Relaxed surfaces of Cs2SiTe3 (C2/m)

Miller indices refer to the conventional cell with roughly a = 12.7 Å, b = 8.2 Å, c = 10.4 Å, beta = 94.1°. A slab's termination, or an adsorbate's site, needn't be the most stable one. Unless it was free, the lattice is the bulk crystal's, which may come from another functional.

A (001) slab (8 Cs, 4 Si and 12 Te atoms), relaxed in r2SCAN+rVV10 with the first 12 atoms held:
24
Lattice="7.651 0 0 3.2835 6.9105 0 0 0 35.5129" pbc="T T F"
Te 1.714 1.084 13.375
Cs 7.194 4.547 13.823
Si 10.589 6.692 14.207
Te 5.758 1.293 15.371
Te 3.639 4.646 15.371
Cs 2.114 1.336 17.001
Cs 9.633 6.088 18.512
Te 8.109 2.778 20.142
Te 5.989 6.132 20.142
Si 1.159 0.732 21.306
Cs 4.553 2.877 21.69
Te 10.033 6.341 22.138
Cs 9.396 5.938 8.309
Te 7.806 2.578 9.776
Te 5.678 5.944 9.776
Si 0.895 0.566 10.965
Cs 4.291 2.712 11.403
Te 9.763 6.17 11.828
Te 1.984 1.254 23.685
Cs 7.456 4.712 24.11
Si 10.852 6.858 24.548
Te 6.069 1.48 25.737
Te 3.942 4.847 25.737
Cs 2.351 1.486 27.203
